Relaxed structures: R-3m GaGeTe(0001) on Cmcm Ta3N5(001)

6 cells of GaGeTe(0001) on 4 of Ta3N5(001), with [1-210] along [100]; the film is strained by −2.8% and −4.4% in the plane and +2.2% along its normal. The learned potential PET-MAD placed the film on the substrate, for up to three pairs of terminations. DFT then relaxed up to 6 Å on each side of the interface, with the rest of the substrate held and the rest of the film rigid, and the same atoms of each slab alone.

The strained slab of R-3m GaGeTe(0001) alone (24 Ga, 24 Ge and 24 Te atoms), relaxed in r2SCAN+rVV10:
72
Lattice="3.874 0 0 0 20.4808 0 0 0 33.6" pbc="T T F"
Te 2.908 1.503 6.633
Te 0.971 4.919 6.634
Te 2.908 8.335 6.632
Te 0.97 11.748 6.631
Te 2.908 15.16 6.631
Te 0.971 18.572 6.631
Ga 0.971 0.353 7.96
Ga 2.908 3.767 7.96
Ga 0.971 7.184 7.96
Ga 2.908 10.598 7.96
Ga 0.971 14.01 7.96
Ga 2.908 17.423 7.96
Ge 0.969 0.344 10.38
Ge 2.906 3.757 10.38
Ge 0.969 7.171 10.38
Ge 2.906 10.584 10.38
Ge 0.969 13.998 10.38
Ge 2.906 17.411 10.38
Ge 0.969 2.606 11.24
Ge 2.906 6.02 11.24
Ge 0.969 9.433 11.24
Ge 2.906 12.847 11.24
Ge 0.969 16.26 11.24
Ge 2.906 19.674 11.24
Ga 0.969 2.606 13.657
Ga 2.906 6.02 13.657
Ga 0.969 9.433 13.657
Ga 2.906 12.847 13.657
Ga 0.969 16.26 13.657
Ga 2.906 19.674 13.657
Te 2.906 1.454 14.987
Te 0.969 4.867 14.987
Te 2.906 8.281 14.987
Te 0.969 11.694 14.987
Te 2.906 15.108 14.987
Te 0.969 18.521 14.987
Te 0.97 2.625 18.619
Te 2.907 6.038 18.619
Te 0.97 9.452 18.619
Te 2.907 12.865 18.619
Te 0.97 16.279 18.619
Te 2.907 19.692 18.619
Ga 2.907 1.474 19.946
Ga 0.97 4.887 19.946
Ga 2.907 8.301 19.946
Ga 0.97 11.714 19.946
Ga 2.907 15.128 19.946
Ga 0.97 18.541 19.946
Ge 2.907 1.48 22.361
Ge 0.97 4.893 22.361
Ge 2.907 8.306 22.361
Ge 0.97 11.72 22.361
Ge 2.907 15.133 22.361
Ge 0.97 18.547 22.361
Ge 0.97 0.33 23.238
Ge 2.907 3.743 23.238
Ge 0.97 7.156 23.238
Ge 2.907 10.57 23.238
Ge 0.97 13.983 23.238
Ge 2.907 17.397 23.238
Ga 0.974 0.32 25.653
Ga 2.911 3.733 25.653
Ga 0.974 7.147 25.653
Ga 2.911 10.56 25.653
Ga 0.974 13.973 25.653
Ga 2.911 17.387 25.653
Te 0.975 2.581 26.982
Te 2.912 5.994 26.982
Te 0.975 9.408 26.982
Te 2.912 12.821 26.982
Te 0.975 16.235 26.982
Te 2.912 19.648 26.982
